Relaxed surfaces of PbOFK (P4/nmm)

Miller indices refer to the conventional cell with roughly a = 3.8 Å, c = 11.9 Å. A slab's termination, or an adsorbate's site, needn't be the most stable one. Unless it was free, the lattice is the bulk crystal's, which may come from another functional.

A (001) slab (2 F, 2 K, 2 O and 2 Pb atoms), relaxed in r2SCAN+rVV10 with the first 4 atoms held:
8
Lattice="3.822 0 0 0 3.822 0 0 0 24.9535" pbc="T T F"
Pb 1.911 0 11.241
O 0 0 12.477
O 1.911 1.911 12.477
Pb 0 1.911 13.713
F 1.911 0 7.603
K 0 1.911 7.622
K 1.911 0 17.331
F 0 1.911 17.35

A (001) slab (4 F, 4 K, 4 O and 4 Pb atoms), relaxed in r2SCAN+rVV10 with the first 8 atoms held:
16
Lattice="3.822 0 0 0 3.822 0 0 0 35.949" pbc="T T F"
K 1.911 0 13.642
F 0 1.911 13.713
F 1.911 0 16.209
K 0 1.911 16.279
Pb 1.911 0 19.67
O 0 0 20.905
O 1.911 1.911 20.905
Pb 0 1.911 22.141
Pb 1.911 0 7.618
O 0 0 8.868
O 1.911 1.911 8.868
Pb 0 1.911 10.119
K 1.911 0 25.688
F 0 1.911 25.749
F 1.911 0 28.256
K 0 1.911 28.311
